Relaxed surfaces of Nb6O13Ba4 (I4/mmm)

Miller indices refer to the conventional cell with roughly a = 4.2 Å, c = 37.6 Å. A slab's termination, or an adsorbate's site, needn't be the most stable one. Unless it was free, the lattice is the bulk crystal's, which may come from another functional.

A (001) slab (4 Ba, 6 Nb and 13 O atoms), relaxed in r2SCAN:
23
Lattice="4.177 0 0 0 4.177 0 0 0 32.0659" pbc="T T F"
O 0 0 7.943
Ba 2.089 2.089 8.02
Nb 0 0 9.888
O 2.089 0 9.872
O 0 2.089 9.872
O 0 0 11.868
Ba 2.089 2.089 12.014
O 2.089 0 13.917
O 0 2.089 13.917
Nb 0 0 14.039
Nb 2.089 0 16.033
Nb 0 2.089 16.033
O 2.089 2.089 16.033
Nb 0 0 18.027
O 2.089 0 18.149
O 0 2.089 18.149
Ba 2.089 2.089 20.052
O 0 0 20.198
Nb 0 0 22.178
O 2.089 0 22.193
O 0 2.089 22.193
Ba 2.089 2.089 24.046
O 0 0 24.123

A (101) slab (12 Ba, 18 Nb and 39 O atoms), relaxed in r2SCAN with the first 25 atoms held:
69
Lattice="4.177 0 0 -2.0885 18.927 0 0 0 28.0199" pbc="T T F"
O 2.089 12.13 11.817
Ba 0 14.245 12.052
O 2.089 16.13 12.261
O 0 18.236 12.495
Nb 2.089 18.236 12.495
O 0 1.414 12.728
Ba 2.089 3.3 12.938
O 0 5.414 13.172
Ba 2.089 7.242 13.375
O 2.089 9.922 13.673
O 0 11.9 13.893
Nb 2.089 11.923 13.895
O 2.089 13.865 14.111
O 0 15.9 14.337
Nb 2.089 16.029 14.351
Nb 0 18.005 14.57
Nb 0 1.055 14.79
O 2.089 1.184 14.804
O 0 3.218 15.03
Nb 0 5.161 15.246
O 2.089 5.183 15.248
O 0 7.161 15.468
Ba 0 9.841 15.765
O 2.089 11.67 15.968
Ba 0 13.784 16.203
Ba 0 14.842 8.021
O 2.089 16.586 8.1
O 0 18.694 8.278
Nb 2.089 18.678 8.409
O 0 1.872 8.574
Ba 2.089 3.582 8.862
O 0 5.951 9.09
Ba 2.089 7.67 9.281
O 2.089 10.313 9.754
Nb 2.089 12.224 9.849
O 0 12.348 9.781
O 2.089 14.262 9.786
Nb 2.089 16.502 10.134
O 0 16.339 10.197
Nb 0 18.46 10.34
Nb 0 1.481 10.587
O 2.089 1.631 10.659
O 0 3.653 10.832
Nb 0 5.606 11.055
O 2.089 5.622 11.06
O 0 7.623 11.326
Ba 0 10.241 11.648
O 2.089 15.69 16.464
O 0 17.783 16.693
Nb 2.089 17.779 16.766
O 0 0.953 16.939
Ba 2.089 2.824 17.186
O 0 4.909 17.257
Ba 2.089 6.871 17.521
O 2.089 9.465 17.671
O 0 11.437 17.973
Nb 2.089 11.546 18.109
O 2.089 13.458 18.134
Nb 2.089 15.587 18.471
O 0 15.477 18.71
Nb 0 17.563 18.703
Nb 0 0.616 18.933
O 0 2.792 19.112
O 2.089 0.672 19.175
O 2.089 4.747 19.232
Nb 0 4.751 19.177
O 0 6.693 19.377
Ba 0 9.433 19.768
O 2.089 10.962 19.884

A (100) slab (20 Ba, 30 Nb and 65 O atoms), relaxed in r2SCAN:
115
Lattice="4.177 0 0 0 37.6228 0 0 0 24.1541" pbc="T T F"
O 0 16.744 7.674
O 0 20.878 7.674
O 2.089 0 7.836
O 0 2.127 7.898
Nb 2.089 16.823 7.93
Nb 0 18.811 7.939
Nb 2.089 20.8 7.93
O 0 35.496 7.898
Nb 0 0 7.96
Ba 2.089 3.871 7.983
O 0 6.277 7.986
Ba 2.089 8.009 8.003
O 2.089 14.636 7.966
O 2.089 22.987 7.966
Ba 2.089 29.614 8.003
O 0 31.346 7.986
Ba 2.089 33.752 7.983
O 0 12.674 8.064
Nb 2.089 12.691 8.11
O 0 24.949 8.064
Nb 2.089 24.932 8.11
O 2.089 10.713 8.168
O 2.089 26.91 8.168
Nb 2.089 0 9.926
Nb 0 1.952 9.935
O 0 4.146 9.937
Ba 0 14.813 9.905
O 2.089 16.701 9.945
Nb 2.089 18.811 9.898
O 2.089 20.922 9.945
Ba 0 22.809 9.905
O 0 33.477 9.937
Nb 0 35.671 9.935
O 2.089 2.122 9.997
Nb 0 6.105 9.968
O 2.089 6.124 9.97
O 0 8.137 10.049
Ba 0 10.811 10.009
O 2.089 12.763 10.05
O 0 18.811 9.961
O 2.089 24.86 10.05
Ba 0 26.811 10.009
O 0 29.486 10.049
Nb 0 31.517 9.968
O 2.089 31.499 9.97
O 2.089 35.501 9.997
Nb 0 0 12.077
O 2.089 0 12.077
O 0 2.11 12.077
Ba 2.089 3.976 12.077
O 0 6.103 12.077
Ba 2.089 7.99 12.077
O 2.089 10.736 12.077
O 0 12.725 12.077
Nb 2.089 12.75 12.077
O 2.089 14.703 12.077
O 0 16.712 12.077
Nb 2.089 16.836 12.077
Nb 0 18.811 12.077
Nb 2.089 20.787 12.077
O 0 20.911 12.077
O 2.089 22.92 12.077
O 0 24.898 12.077
Nb 2.089 24.873 12.077
O 2.089 26.887 12.077
Ba 2.089 29.633 12.077
O 0 31.52 12.077
Ba 2.089 33.647 12.077
O 0 35.513 12.077
O 0 8.137 14.105
Ba 0 10.811 14.145
O 2.089 12.763 14.104
O 2.089 24.86 14.104
Ba 0 26.811 14.145
O 0 29.486 14.105
Nb 2.089 0 14.228
Nb 0 1.952 14.219
O 2.089 2.122 14.157
O 0 4.146 14.217
Nb 0 6.105 14.186
O 2.089 6.124 14.184
Ba 0 14.813 14.249
O 2.089 16.701 14.21
O 0 18.811 14.193
O 2.089 20.922 14.21
Ba 0 22.809 14.249
Nb 0 31.517 14.186
O 2.089 31.499 14.184
O 0 33.477 14.217
O 2.089 35.501 14.157
Nb 0 35.671 14.219
Nb 2.089 18.811 14.257
O 2.089 10.713 15.986
Nb 2.089 12.691 16.044
Nb 2.089 24.932 16.044
O 2.089 26.91 15.986
O 0 12.674 16.09
O 0 24.949 16.09
Nb 0 0 16.194
Ba 2.089 3.871 16.171
O 0 6.277 16.168
Ba 2.089 8.009 16.151
O 2.089 14.636 16.188
Nb 2.089 16.823 16.224
Nb 0 18.811 16.215
Nb 2.089 20.8 16.224
O 2.089 22.987 16.188
Ba 2.089 29.614 16.151
O 0 31.346 16.168
Ba 2.089 33.752 16.171
O 2.089 0 16.318
O 0 2.127 16.256
O 0 35.496 16.256
O 0 16.744 16.48
O 0 20.878 16.48

A (103) slab (12 Ba, 18 Nb and 39 O atoms), relaxed in r2SCAN with the first 32 atoms held:
69
Lattice="4.177 0 0 -2.0885 19.8274 0 0 0 29.5464" pbc="T T F"
Nb 0 1.846 12.404
O 2.089 1.868 12.411
O 0 8.72 12.492
Nb 2.089 8.741 12.499
O 0 15.208 12.452
Nb 2.089 15.208 12.452
O 0 3.756 13.04
O 2.089 10.596 13.117
O 2.089 17.217 13.121
Ba 0 19.017 13.72
O 0 12.538 13.764
Nb 2.089 12.661 13.805
Ba 0 6.314 13.892
O 0 1.208 14.393
Nb 0 14.548 14.433
O 2.089 8.06 14.473
Ba 2.089 2.953 14.974
Ba 0 10.078 15.146
Nb 2.089 16.434 15.061
O 0 16.557 15.102
O 2.089 11.878 15.745
O 2.089 18.499 15.749
O 2.089 5.511 15.826
Nb 0 0.526 16.367
O 2.089 0.548 16.374
O 0 13.888 16.415
Nb 2.089 13.888 16.415
O 0 7.4 16.455
Nb 2.089 7.421 16.462
O 0 2.436 17.003
O 2.089 9.276 17.08
O 2.089 15.897 17.084
O 2.089 8.265 8.263
O 0 10.093 8.735
Nb 2.089 10.091 8.77
O 2.089 11.997 9.251
O 0 14.022 9.643
Ba 0 7.686 9.752
Nb 2.089 14.028 9.895
O 2.089 9.509 10.618
Nb 0 15.891 10.56
O 0 2.664 10.676
Ba 2.089 4.039 11
O 0 17.92 11.015
Ba 0 11.478 11.135
Nb 2.089 17.77 11.201
O 2.089 13.231 11.746
O 2.089 6.851 11.798
O 2.089 19.763 11.961
Ba 0 17.628 17.63
O 0 11.185 17.696
Ba 0 5.096 17.817
Nb 2.089 11.323 17.801
O 2.089 6.763 18.318
O 2.089 19.561 18.276
Nb 0 13.157 18.457
Ba 0 8.88 19.074
Nb 2.089 15.003 19.087
O 0 15.186 19.068
Ba 2.089 1.6 19.163
O 2.089 10.487 19.678
O 2.089 17.014 19.981
O 0 18.89 20.207
Nb 2.089 19.022 20.156
Nb 2.089 12.499 20.299
O 0 12.47 20.421
O 0 0.949 20.719
O 2.089 14.459 21.061
Ba 0 16.073 21.515

A (112) slab (16 Ba, 24 Nb and 52 O atoms), relaxed in r2SCAN with the first 39 atoms held:
92
Lattice="5.9072 0 0 0 19.0418 0 0 0 28.4837" pbc="T T F"
Ba 0 3.509 11.947
O 2.954 3.657 11.97
Nb 2.954 5.588 12.273
O 1.477 16.262 12.454
O 4.43 16.262 12.454
Ba 0 7.427 12.562
O 2.954 7.576 12.586
Nb 1.477 18.355 12.783
Nb 4.43 18.355 12.783
O 0 10.091 12.98
Ba 2.954 10.24 13.004
O 1.477 1.406 13.112
O 4.43 1.406 13.112
Nb 0 12.08 13.293
O 0 14.011 13.596
Ba 2.954 14.159 13.619
O 1.477 5.381 13.736
O 4.43 5.381 13.736
Nb 0 16.161 13.933
O 2.954 18.126 14.242
Nb 0 1.048 14.55
O 1.477 11.828 14.748
O 4.43 11.828 14.748
Ba 2.954 3.051 14.865
O 0 3.199 14.888
Nb 0 5.13 15.191
O 1.477 15.804 15.372
O 4.43 15.804 15.372
Ba 2.954 6.969 15.48
O 0 7.118 15.503
Nb 1.477 17.897 15.701
Nb 4.43 17.897 15.701
O 2.954 9.633 15.898
Ba 0 9.782 15.922
O 1.477 0.947 16.029
O 4.43 0.947 16.029
Nb 2.954 11.622 16.21
O 2.954 13.552 16.514
Ba 0 13.701 16.537
O 4.238 6.226 8.255
Nb 0.014 1.861 8.88
O 0.115 4.098 8.962
Ba 2.88 3.981 9.053
Nb 5.686 6.004 9.374
Ba 2.821 7.922 9.62
O 1.502 16.854 9.588
O 4.399 16.859 9.582
O 0.112 7.938 9.736
Nb 1.458 18.794 9.803
Nb 4.44 18.793 9.804
Ba 5.86 10.536 10.142
O 1.465 1.907 10.23
O 4.426 1.935 10.203
O 2.951 10.554 10.285
Ba 5.904 14.925 10.436
Nb 2.934 12.54 10.649
O 2.944 14.468 10.735
O 1.568 5.792 10.814
O 4.548 5.759 10.959
Nb 2.951 16.667 10.966
O 5.905 18.617 11.318
Nb 2.957 1.497 11.607
O 1.347 12.314 11.719
O 4.533 12.316 11.726
O 1.568 4.956 16.513
O 4.496 4.929 16.636
Nb 2.952 15.711 16.865
O 0 17.652 17.169
Nb 2.968 0.595 17.525
O 1.503 11.427 17.611
O 4.405 11.425 17.61
O 3.055 2.779 17.776
Ba 5.899 2.358 18.042
Nb 2.702 4.656 18.021
O 1.541 15.325 18.319
O 4.364 15.324 18.318
O 3.14 6.538 18.407
Ba 5.781 6.53 18.389
O 0.011 9.145 18.516
Nb 1.55 17.535 18.713
Nb 4.35 17.531 18.721
O 1.497 0.449 18.852
O 4.421 0.441 18.872
Ba 2.932 9.211 18.893
O 1.294 4.52 19.196
Nb 5.898 10.957 19.245
Nb 5.904 15.033 19.385
O 5.897 13.112 19.547
Ba 2.948 12.862 19.578
O 2.948 17.235 20.025
O 1.464 10.821 20.307
O 4.419 10.803 20.298

A (110) slab (16 Ba, 24 Nb and 52 O atoms), relaxed in r2SCAN with the first 46 atoms held:
92
Lattice="5.9072 0 0 -2.9536 18.8114 0 0 0 29.0912" pbc="T T F"
Nb 1.477 0 12.33
Nb 4.43 0 12.33
O 1.477 2.118 12.33
O 4.43 2.118 12.33
O 1.477 6.143 12.33
O 4.43 6.143 12.33
O -1.477 12.669 12.33
O 1.477 12.669 12.33
O -1.477 16.693 12.33
O 1.477 16.693 12.33
O 2.954 0 13.807
Nb 0 1.989 13.807
Ba 2.954 4.015 13.807
O 0 4.165 13.807
Nb 0 6.12 13.807
Ba 2.954 7.982 13.807
O 0 8.133 13.807
O 2.954 10.678 13.807
Ba 0 10.829 13.807
Nb 2.954 12.692 13.807
O 2.954 14.646 13.807
Ba 0 14.796 13.807
Nb 2.954 16.823 13.807
Nb 1.477 0 15.284
Nb 4.43 0 15.284
O 1.477 2.118 15.284
O 4.43 2.118 15.284
O 1.477 6.143 15.284
O 4.43 6.143 15.284
O -1.477 12.669 15.284
O 1.477 12.669 15.284
O -1.477 16.693 15.284
O 1.477 16.693 15.284
O 0 0 16.761
Nb 2.954 1.989 16.761
Ba 0 4.015 16.761
O 2.954 4.165 16.761
Nb 2.954 6.12 16.761
Ba 0 7.982 16.761
O 2.954 8.133 16.761
O 0 10.678 16.761
Ba 2.954 10.829 16.761
Nb 0 12.692 16.761
O 0 14.646 16.761
Ba 2.954 14.796 16.761
Nb 0 16.823 16.761
O 2.954 0 7.951
Nb 1.604 0 9.32
Nb 4.303 0 9.32
O 1.473 2.019 9.471
O 4.434 2.019 9.471
O -1.48 16.792 9.471
O 1.48 16.792 9.471
Ba 0 3.721 10.544
Ba 2.954 15.09 10.544
Nb 2.954 1.983 10.747
O 2.954 4.228 10.741
O 0 14.583 10.741
Nb 0 16.828 10.747
O 0 0 10.866
O 2.954 8.077 10.86
O 0 10.734 10.86
Ba 0 8.109 10.955
Ba 2.954 10.702 10.955
Nb 2.954 6.082 11.074
Nb 0 12.729 11.074
O 1.521 6.08 18.104
O 4.386 6.08 18.104
O -1.433 12.732 18.104
O 1.433 12.732 18.104
Nb 1.427 0 18.248
Nb 4.48 0 18.248
O 1.511 2.094 18.309
O 4.396 2.094 18.309
O -1.442 16.718 18.309
O 1.442 16.718 18.309
O 0 8.07 19.431
O 2.954 10.741 19.431
Nb 0 1.902 19.595
O 0 4.04 19.596
O 2.954 14.772 19.596
Nb 2.954 16.909 19.595
Ba 2.954 4.231 19.791
Nb 0 6.133 19.847
Ba 2.954 8.009 19.801
Ba 0 10.802 19.801
Nb 2.954 12.678 19.847
Ba 0 14.581 19.791
O 1.488 6.127 20.894
O 4.42 6.127 20.894
O -1.466 12.684 20.894
O 1.466 12.684 20.894

A (114) slab (16 Ba, 24 Nb and 52 O atoms), relaxed in r2SCAN with the first 35 atoms held:
92
Lattice="5.9072 0 0 2.9536 19.7171 0 0 0 27.9247" pbc="T T F"
O 4.43 13.714 11.919
O 7.384 13.714 11.919
Nb 5.907 9.454 12.129
Ba 2.954 0.291 12.347
O 5.907 0.434 12.392
Nb 4.43 15.735 12.553
Nb 7.384 15.735 12.553
O 5.907 11.319 12.714
Ba 2.954 11.462 12.759
Nb 5.907 2.299 12.978
O 4.43 17.756 13.188
O 7.384 17.756 13.188
Nb 5.907 13.395 13.367
Ba 2.954 4.076 13.536
O 1.477 8.99 13.531
O 4.43 8.99 13.531
O 5.907 4.22 13.581
O 2.954 15.293 13.962
O 2.954 6.648 14.344
O 1.477 1.878 14.394
O 4.43 1.878 14.394
Ba 5.907 6.792 14.389
Nb 5.907 17.19 14.558
O 4.43 12.829 14.737
O 7.384 12.829 14.737
Nb 2.954 8.569 14.947
Ba 2.954 19.124 15.165
O 5.907 19.267 15.21
Nb 4.43 14.85 15.371
Nb 7.384 14.85 15.371
O 2.954 10.434 15.532
Ba 5.907 10.577 15.577
Nb 2.954 1.414 15.796
O 4.43 16.871 16.006
O 7.384 16.871 16.006
Ba 2.954 6.025 8.01
O 2.954 17.03 8.36
O 2.954 8.629 8.507
O 1.534 3.863 8.966
O 4.373 3.863 8.966
O 4.435 14.627 9.188
O 7.38 14.627 9.188
Nb 5.907 19.105 9.314
O 2.954 1.368 9.409
Ba 5.907 1.594 9.479
Nb 2.954 10.137 9.588
O 2.954 12.06 9.611
Nb 4.355 16.553 9.617
Nb 7.459 16.553 9.617
Ba 5.907 12.643 9.8
Nb 2.954 3.346 10.077
O 4.362 18.685 10.339
O 7.452 18.685 10.339
Nb 2.954 14.299 10.46
Ba 5.907 5.073 10.782
O 1.494 9.866 10.771
O 4.414 9.866 10.771
O 2.954 5.164 10.938
O 5.907 16.196 11.136
O 1.451 2.734 11.564
O 4.456 2.734 11.564
O 5.907 7.525 11.71
Ba 2.954 7.611 11.719
Nb 2.954 18.075 11.719
O 2.954 3.342 16.22
Ba 5.907 3.299 16.218
Nb 2.954 12.497 16.225
O 1.51 8.138 16.315
O 4.398 8.138 16.315
O 5.907 14.368 16.781
O 5.907 5.74 17.026
O 1.455 0.991 17.15
O 4.452 0.991 17.15
Ba 2.954 5.873 17.171
O 4.42 11.883 17.543
O 7.395 11.883 17.543
Nb 2.954 16.226 17.47
Nb 5.907 7.665 17.87
Nb 4.445 13.978 18.234
Nb 7.37 13.978 18.234
Ba 5.907 17.907 18.158
Nb 5.907 0.751 18.342
O 5.907 9.59 18.333
Ba 2.954 9.505 18.406
O 2.954 18.564 18.448
Nb 5.907 11.735 18.846
O 4.431 15.882 18.752
O 7.384 15.882 18.752
O 1.407 7.103 18.963
O 4.501 7.103 18.963
O 5.907 2.28 19.39
Ba 5.907 4.945 19.843
